Relaxed structures: amorphous In55Ga19Sn15Zn11 oxide

A learned potential made each cell by melting and quenching, and DFT then relaxed it at 0 K.

A cell of the glass, with its volume free (Ga8In22O61Sn6Zn4), relaxed in r2SCAN+rVV10:
101
Lattice="10.8884 0 0 0 10.8884 0 0 0 10.8884" pbc="T T T"
O 2.159 5.525 0.086
O 10.207 6.283 0.191
O 5.48 6.301 0.345
O 6.583 0.436 0.441
Ga 9.661 4.449 0.646
Sn 1.071 6.969 0.881
O 4.759 8.71 0.936
O 7.616 8.767 0.902
O 6.25 3.114 1.149
Sn 1.978 3.713 1.067
O 4.223 1.102 1.545
O 8.166 5.537 1.496
In 7.991 1.571 1.635
Ga 0.488 0.39 1.66
In 8.952 7.428 1.87
O 9.628 0.06 2.053
O 9.175 3.186 2.129
In 4.502 6.678 2.083
In 5.654 10.236 2.052
O 3.378 4.555 2.219
O 0.023 8.06 2.207
O 1.353 2.061 2.272
O 0.596 4.752 2.421
O 2.456 7.123 2.458
O 1.705 10.459 2.756
In 4.97 3.448 2.852
Ga 2.979 0.87 2.953
O 7.226 0.198 3.224
Zn 7.755 4.648 3.154
O 5.901 5.301 3.286
Zn 1.516 8.666 3.362
In 10.653 3.11 3.671
O 5.109 7.687 3.804
O 4.401 10.552 3.764
In 1.818 5.619 3.878
O 8.725 7.979 3.916
In 8.997 10.169 3.901
O 3.534 2.251 4.117
O 6.334 2.708 4.236
O 8.925 4.207 4.659
O 3.611 4.966 4.741
O 9.787 1.361 4.806
Ga 5.127 6.11 4.886
In 5.165 1.147 5.066
O 2.308 8.817 5.092
O 1.12 3.645 5.284
O 0.659 6.626 5.277
In 4.389 8.973 5.285
O 10.367 9.455 5.318
In 8.022 2.324 5.378
Ga 9.916 7.593 5.379
Ga 2.967 3.478 5.61
Ga 1.143 9.743 6.129
Zn 8.209 5.237 6.204
O 1.661 0.622 6.271
O 6.818 0.817 6.26
O 6.254 5.563 6.253
O 4.073 7.108 6.251
Zn 10.647 1.139 6.611
O 6.194 8.811 6.599
O 4.311 10.702 6.634
O 4.172 2.505 6.685
O 9.009 6.842 6.805
O 7.672 3.466 7.095
In 2.083 6.903 7.075
O 2.674 4.763 7.302
In 5.662 3.768 7.426
In 0.661 4.065 7.456
O 0.87 8.559 7.537
Sn 3.049 0.969 7.81
O 10.079 2.659 7.771
In 5.618 7.122 7.805
Sn 6.087 10.451 7.76
O 10.595 0.151 8.302
O 0.412 5.895 8.321
O 1.841 2.416 8.469
O 7.698 0.204 8.665
O 5.313 5.226 8.808
O 3.462 7.177 8.805
O 2.531 10.217 8.847
In 8.211 2.346 8.864
O 4.712 0.757 9.047
In 9.486 6.75 8.959
In 3.321 5.091 9.35
O 5.659 8.922 9.252
Sn 0.635 9.586 9.303
O 6.238 2.909 9.383
O 7.406 6.83 9.413
In 0.171 1.786 9.632
O 9.766 8.738 9.823
O 8.662 4.219 9.944
In 3.644 8.896 10.003
In 8.436 10.264 10.406
In 6.755 4.828 10.522
O 9.086 1.404 10.596
O 3.51 3.212 10.594
O 1.687 8.454 10.649
Sn 5.11 1.87 10.733
Ga 6.384 7.872 10.696
O 0.836 0.187 10.793
O 0.302 3.457 10.881

A cell of the glass, with its volume free (Ga7In21O59Sn6Zn5), relaxed in r2SCAN+rVV10:
98
Lattice="10.7371 0 0 0 10.7371 0 0 0 10.7371" pbc="T T T"
O 2.761 8.847 0.021
O 7.699 0.984 0.179
O 10.271 10.093 0.181
In 8.886 2.927 0.458
O 1.82 5.038 0.677
O 8.276 7.976 0.956
O 9.742 4.935 1.115
In 8.403 10.031 1.232
In 5.779 1.161 1.33
Ga 3.448 4.365 1.275
In 4.056 7.533 1.332
In 0.783 8.772 1.317
In 1.942 1.224 1.389
O 10.731 2.102 1.714
O 7.021 5.292 1.737
O 5.334 2.979 2.247
In 0.604 4.141 2.21
O 3.909 0.657 2.329
O 2.547 3.069 2.307
O 4.198 5.667 2.277
O 6.624 10.283 2.316
O 8.171 2.444 2.35
In 8.712 6.443 2.355
O 1.413 10.371 2.538
O 2.348 7.897 2.592
O 10.511 7.678 2.899
O 9.329 10.41 3.029
O 4.844 8.212 3.22
Sn 9.691 1.563 3.42
In 6.891 3.803 3.353
In 3.274 9.756 3.472
In 3.939 2.332 3.747
O 1.399 5.196 3.805
O 7.894 7.677 4.004
O 8.561 5.013 4.051
Zn 4.484 6.236 4.088
In 6.455 9.285 4.132
O 10.67 3.158 4.17
Sn 1.436 7.109 4.203
In 9.752 9.027 4.51
O 6.011 5.227 4.825
O 2.218 1.8 4.915
O 8.384 2.222 4.899
O 5.532 2.345 5.009
Ga 1.599 3.657 5.013
O 2.102 9.452 5.239
O 4.843 10.181 5.195
Ga 7.456 6.346 5.304
O 10.437 0.321 5.385
O 3.344 4.191 5.417
O 3.166 6.996 5.351
Ga 9.364 3.973 5.454
O 10.673 7.412 5.495
O 8.129 9.846 5.618
Zn 3.757 8.783 6.211
Sn 1.636 0.383 6.285
Zn 5.257 4.033 6.284
O 0.413 4.478 6.302
Ga 5.105 1.14 6.398
Sn 8.731 1.038 6.482
O 8.625 5.515 6.543
O 6.623 7.671 6.46
In 2.928 5.498 7.048
O 6.765 0.643 7.076
Ga 10.304 6.429 7.102
O 9.087 3.006 7.217
Ga 7.884 8.883 7.204
O 3.491 0.575 7.269
O 0.709 1.638 7.502
O 5.139 2.654 7.641
O 4.874 5.516 7.653
O 1.369 6.66 7.665
O 9.402 7.953 7.814
Sn 0.272 3.472 8.129
O 3.862 8.492 8.131
O 9.007 0.104 8.227
O 1.398 9.94 8.223
Zn 8.148 4.545 8.332
O 2.207 3.971 8.413
In 5.629 7.297 8.421
O 10.087 5.214 8.74
O 7.04 9.001 8.899
In 1.734 8.053 9.036
In 6.952 0.446 9.092
In 3.719 2.689 9.081
In 3.454 10.345 9.232
In 0.09 0.518 9.29
O 7.348 6.169 9.261
O 10.378 2.541 9.798
In 8.807 7.658 9.767
O 7.369 3.615 9.909
O 5.06 0.729 10.029
O 2.32 1.267 10.08
Zn 0.315 5.541 10.407
O 0.193 7.489 10.388
O 5.074 6.792 10.458
O 4.531 3.938 10.573
Sn 6.221 5.111 10.678

A cell of the glass, with its volume free (Ga8In22O61Sn6Zn4), relaxed in r2SCAN+rVV10:
101
Lattice="10.9645 0 0 0 10.9645 0 0 0 10.9645" pbc="T T T"
In 6.961 4.973 0.053
In 8.592 7.953 0.226
O 10.441 9.285 0.175
O 6.628 2.801 0.269
In 4.006 3.504 0.319
O 8.955 5.947 0.557
O 4.177 0.233 0.83
O 2.676 5.341 0.764
O 2.365 8.204 0.769
Ga 0.432 1.372 0.867
O 1.896 2.493 1.115
Zn 1.008 4.214 1.436
In 5.524 9.699 1.363
Sn 7.948 1.795 1.476
In 0.778 8.993 1.841
O 5.805 5.141 1.859
O 7.46 8.613 1.876
O 9.943 1.717 1.992
O 1.122 0.069 2.066
Sn 3.17 6.907 2.147
O 4.908 7.829 2.135
O 4.436 2.781 2.163
O 6.879 0.346 2.38
In 3.101 1.121 2.351
In 6.621 6.764 2.872
O 7.77 3.117 2.992
O 0.184 4.553 3.082
O 10.351 8.363 3.158
O 3.3 5.283 3.411
O 8.536 5.883 3.436
O 2.165 8.173 3.426
Sn 5.079 4.146 3.492
O 4.441 10.669 3.458
In 8.517 9.154 3.603
Sn 9.369 4.011 3.802
In 0.06 0.791 3.863
Ga 5.866 0.874 3.854
O 2.016 1.794 3.992
Zn 1.635 4.871 4.36
O 9.209 10.788 4.537
O 5.153 2.442 4.598
O 5.966 5.517 4.64
O 7.155 7.911 4.624
O 10.03 2.338 4.909
In 3.359 9.584 4.909
In 0.611 8.183 4.955
O 1.07 10.33 5.045
Ga 8.61 6.526 5.179
O 4.213 7.719 5.246
O 6.665 0.462 5.469
O 9.401 4.835 5.674
O 9.701 7.904 5.738
Sn 2.61 2.131 5.85
O 1.231 6.283 5.752
O 1.462 3.723 5.854
Ga 8.331 -0.001 6.147
Sn 5.842 7.091 6.127
O 3.542 0.338 6.278
O 2.132 8.645 6.522
In 5.563 1.672 6.731
Ga 10.383 2.189 6.71
O 7.606 6.463 6.855
In 2.901 6.803 6.914
O 4.016 2.966 6.95
Zn 0.368 5.024 6.993
O 7.797 9.513 7.083
O 1.135 1.511 7.237
In 1.524 10.43 7.275
O 4.704 5.914 7.394
O 9.223 0.93 7.506
O 7.007 3.02 7.504
In 8.385 4.6 7.57
O 5.525 8.369 7.742
In 9.19 8.046 7.764
O 10.411 3.529 7.922
Zn 4.137 4.234 8.316
O 9.834 6.1 8.284
O 10.872 9.362 8.284
O 2.107 4.692 8.494
O 5.973 0.567 8.578
Ga 6.59 9.648 8.602
In 1.265 2.782 9.136
O 2.888 7.183 9.139
O 2.408 10.245 9.158
In 7.421 2.167 9.335
In 4.985 7.197 9.44
O 8.262 9.12 9.486
In 9.763 10.692 9.548
O 3.37 2.307 9.647
O 8.388 4.15 9.641
In 4.104 0.251 9.748
In 1.332 8.601 9.839
O 0.244 1.162 10.044
O 4.956 4.842 9.978
Ga 1.899 5.744 10.029
Ga 9.982 5.375 10.072
O 5.407 9.416 10.176
O 0.406 6.78 10.286
O 6.742 6.953 10.44
O 0.387 4.181 10.551
O 8.362 0.863 10.654

A cell of the glass, with its volume free (Ga7In23O62Sn6Zn5), relaxed in r2SCAN+rVV10:
103
Lattice="11.0356 0 0 0 11.0356 0 0 0 11.0356" pbc="T T T"
O 1.013 6.697 0.026
Ga 4.989 2.982 0.599
O 6.156 7.265 0.555
Zn 7.668 1.111 0.665
O 0.218 4.18 0.696
O 3.161 2.857 0.84
O 5.888 4.609 0.877
In 10.274 6.115 1.012
O 0.163 0.344 1.152
Zn 10.645 2.377 1.172
Ga 10.177 9.637 1.203
Sn 4.287 9.774 1.255
O 8.921 8.126 1.363
O 3.276 5.736 1.633
O 8.541 10.609 1.626
O 6.12 2.034 1.705
O 8.84 2.19 1.756
In 1.951 4.06 2.093
In 5.348 6.255 2.313
O 3.491 0.189 2.425
O 8.888 5.385 2.389
O 0.328 8.928 2.48
O 5.964 9.991 2.514
In 7.67 3.681 2.629
O 3.842 8.344 2.634
Ga 7.692 9.055 2.566
O 0.642 5.731 2.813
In 1.494 0.414 2.891
O 0.812 2.435 2.89
In 2.299 6.974 3.249
O 6.753 7.581 3.347
In 9.127 0.756 3.388
In 5.337 0.94 3.354
O 6.136 4.662 3.644
Ga 10.147 5.276 3.842
O 9.268 3.417 4.032
O 8.64 9.592 4.117
O 7.315 1.269 4.224
O 2.681 4.047 4.161
O 4.135 6.329 4.198
O 10.905 11.019 4.213
In 5.064 8.708 4.304
Sn 10.568 8.855 4.351
O 9.719 7.007 4.515
Sn 4.535 4.416 4.837
O 1.477 8.107 4.82
O 4.76 2.351 4.901
O 2.13 1.105 5.036
In 1.081 2.954 4.982
In 7.718 6.849 5.146
O 5.012 10.706 5.162
O 10.99 4.663 5.476
O 5.818 7.61 5.838
In 6.916 0.508 6.079
In 9.162 3.513 6.056
Sn 3.764 1.152 6.283
O 7.971 5.163 6.358
O 10.822 9.34 6.373
In 0.677 0.206 6.513
O 10.759 2.05 6.459
O 4.986 4.476 6.836
O 2.134 5.811 6.907
In 1.306 7.8 6.877
O 8.389 7.722 7.044
O 7.932 2.194 7.102
Zn 0.267 5.28 7.288
O 2.635 10.84 7.258
O 5.422 1.196 7.482
O 2.885 2.707 7.496
O 7.7 10.299 7.46
In 6.483 8.372 7.56
Sn 3.331 4.693 7.959
O 10.712 7.003 8.043
In 9.527 9.133 8.138
In 6.235 2.99 8.171
O 9.983 4.124 8.271
In 8.636 5.918 8.304
O 5.164 9.591 8.398
O 10.535 11.032 8.451
In 9.403 1.815 8.561
O 2.031 8.498 8.638
O 6.87 7.086 9.121
In 3.37 10.039 9.125
O 7.166 4.47 9.191
In 6.601 10.749 9.356
O 1.995 4.304 9.489
O 4.124 5.85 9.46
O 7.638 1.458 9.798
In 2.762 2.352 9.786
O 4.798 2.938 9.762
Zn 0.056 4.046 9.846
O 8.167 9.356 9.867
O 2.153 0.463 9.993
O 10.783 2.04 10.118
Ga 0.346 0.231 10.22
Sn 5.971 5.701 10.214
Ga 1.353 8.28 10.332
O 9.001 6.323 10.396
O 10.92 9.401 10.499
Zn 2.673 5.74 10.822
Ga 7.889 7.782 10.801
O 5.053 10.863 10.812
O 2.964 8.985 11.023

A cell of the glass, with its volume free (Ga8In22O61Sn6Zn4), relaxed in r2SCAN+rVV10:
101
Lattice="10.8508 0 0 0 10.8508 0 0 0 10.8508" pbc="T T T"
O 3.491 3.022 0.068
O 2.541 10.419 0.141
Zn 5.721 7.448 0.355
In 9.19 8.142 0.466
O 10.8 1.17 0.615
In 6.82 4.845 0.609
O 3.795 7.99 0.809
In 4.647 10.025 0.999
In 10.628 3.305 1.131
O 7.583 6.84 1.071
In 8.601 0.759 1.413
O 4.883 5.423 1.405
O 2.04 5.671 1.427
Sn 1.79 0.817 1.516
Sn 3.327 4.085 1.782
O 8.997 9.683 2
O 6.648 0.43 2.142
O 1.7 2.775 2.088
O 5.788 8.654 2.157
O 3.653 0.439 2.393
O 10.02 7.445 2.383
O 10.062 4.712 2.541
O 9.377 2.194 2.61
O 4.772 3.001 2.663
O 7.338 4.544 2.674
In 4.311 7.095 2.697
O 1.137 10.285 2.812
In 0.739 6.035 2.99
In 7.99 6.619 3.132
Zn 7.157 9.618 3.142
Ga 10.537 9.144 3.183
In 5.46 1.269 3.608
O 3.323 5.366 3.729
Sn 8.789 3.66 3.781
O 5.893 6.303 4.007
O 3.575 8.493 3.995
Zn 2.871 10.379 3.979
In 5.462 4.294 4.094
O 0.777 7.757 4.296
O 7.659 8.22 4.493
O 9.811 10.064 4.628
O 6.918 2.799 4.653
O 0.8 4.986 4.878
O 8.788 5.521 4.888
O 4.184 0.602 5.128
O 6.915 10.765 5.074
Ga 2.391 8.176 5.328
O 3.924 3.368 5.423
O 9.316 3.079 5.706
Sn 2.668 4.914 5.668
In 5.931 7.359 5.729
O 1.911 9.889 5.745
Ga 8.344 9.458 5.812
In 10.627 6.592 5.897
O 0.898 1.518 6.178
Sn 0.105 10.509 6.242
In 7.719 1.626 6.298
O 1.948 6.802 6.526
In 3.054 1.844 6.588
Ga 8.361 4.787 6.617
O 4.284 8.335 6.608
In 5.28 10.306 6.592
O 9.899 8.378 6.7
O 4.305 5.704 6.763
Ga 10.838 3.046 6.871
O 9.088 0.108 6.951
O 6.97 6.005 7.005
O 6.939 8.864 7.035
O 1.725 3.767 7.155
O 10.027 5.161 7.425
O 7.376 3.51 7.612
O 3.729 0.245 7.753
O 6.459 0.832 7.758
Ga 3.351 7.069 7.835
In 5.505 4.59 8.169
O 4.191 2.94 8.328
O 0.549 10.086 8.268
O 9.809 2.538 8.377
In 7.028 7.455 8.603
Zn 10.196 8.526 8.666
O 2.799 8.442 8.986
Sn 2.424 10.427 9.011
O 1.631 1.499 9.103
O 2.926 5.744 9.148
In 2.303 3.628 9.241
Ga 8.131 2.997 9.325
O 8.867 7.13 9.335
In 10.382 0.804 9.403
In 7.125 10.641 9.405
In 10.161 5.531 9.549
O 5.946 6.02 9.668
O 9.157 9.802 9.877
Ga 4.86 2.186 9.955
O 6.299 8.852 9.969
O 6.327 3.323 10.053
O 8.3 1.37 10.254
O 0.641 4.194 10.312
O 0.245 7.401 10.305
O 5.271 0.48 10.351
O 8.774 4.246 10.588
In 2.274 7.078 10.635

A cell of the glass, with its volume free (Ga8In22O61Sn6Zn4), relaxed in r2SCAN+rVV10:
101
Lattice="10.9033 0 0 0 10.9033 0 0 0 10.9033" pbc="T T T"
O 7.075 9.969 0.102
In 7.95 0.991 0.312
O 3.189 2.409 0.292
In 6.881 4.454 0.478
Ga 0.4 0.972 0.589
O 9.725 0.06 0.69
O 8.655 3.048 0.683
O 0.579 5.093 1.137
O 4.23 10.545 1.139
Sn 4.856 1.692 1.246
O 8.389 5.764 1.167
O 3.181 5.9 1.386
O 10.386 7.787 1.371
In 2.142 3.755 1.466
Sn 1.29 6.959 1.584
O 5.949 7.593 1.726
O 5.526 3.574 1.793
O 0.462 2.48 2.024
In 9.839 4.183 2.01
In 6.237 9.707 1.993
O 1.2 0.005 2.051
O 6.703 0.947 2.155
O 2.57 8.591 2.167
In 9.994 9.636 2.24
In 7.813 7.038 2.747
In 4.214 7.458 2.778
Ga 3.056 10.437 2.805
O 8.053 9.083 2.869
O 3.891 1.349 2.987
O 2.912 3.894 3.409
O 9.719 0.533 3.545
Ga 0.563 1.238 3.465
O 1.175 6.245 3.517
O 4.758 9.463 3.609
In 5.106 4.293 3.669
In 7.863 1.668 3.798
O 9.104 3.379 3.767
O 6.657 5.721 3.962
O 9.397 6.242 3.993
O 10.439 9.073 4.302
O 2.119 0.078 4.4
O 4.098 6.182 4.381
Ga 2.422 5.311 4.539
O 6.589 3.081 4.712
In 3.117 1.942 4.836
O 1.026 2.373 4.916
Sn 0.051 7.249 4.892
O 7.494 0.022 5.115
In 8.261 4.739 5.052
Ga 9.34 10.328 5.136
O 1.846 7.973 5.405
In 5.776 9.759 5.428
O 4.195 3.599 5.565
Zn 5.767 6.541 5.648
O 6.919 8.079 5.882
Zn 1.967 9.808 5.909
O 4.708 0.945 6.094
O 9.658 1.054 6.159
Ga 5.66 2.593 6.286
O 1.786 5.229 6.254
O 10.091 6.692 6.622
O 3.936 9.34 6.587
O 7.507 5.637 6.726
Sn 0.426 1.935 6.785
Zn 3.068 7.533 6.949
O 9.178 9.472 6.878
O 7.166 2.127 7.187
O 4.511 6.187 7.201
Sn 8.417 7.609 7.324
O 1.046 10.874 7.32
In 3.326 4.307 7.42
In 8.149 0.352 7.494
O 2.354 2.373 7.468
O 10.551 3.557 7.604
Ga 4.466 10.776 7.639
O 6.28 10.243 7.906
O 5.197 3.448 8.025
In 0.578 5.802 8.073
O 1.516 7.744 8.096
In 6.174 5.444 8.38
In 0.285 9.337 8.619
O 7.111 7.274 8.808
Ga 6.708 2.541 8.926
O 9.535 8.2 9.122
O 8.503 1.49 9.238
O 2.437 5.097 9.154
O 3.798 0.134 9.267
In 2.323 1.583 9.4
O 7.544 4.148 9.384
In 9.658 3.41 9.533
O 10.131 5.44 9.57
In 6.204 8.918 9.567
O 4.314 8.165 9.848
O 0.503 2.289 10.168
O 1.25 10.588 10.163
O 5.273 5.422 10.285
Sn 3.51 6.346 10.294
O 6.075 1.909 10.542
Zn 9.531 6.91 10.639
O 1.882 7.581 10.666
In 2.936 9.496 10.717
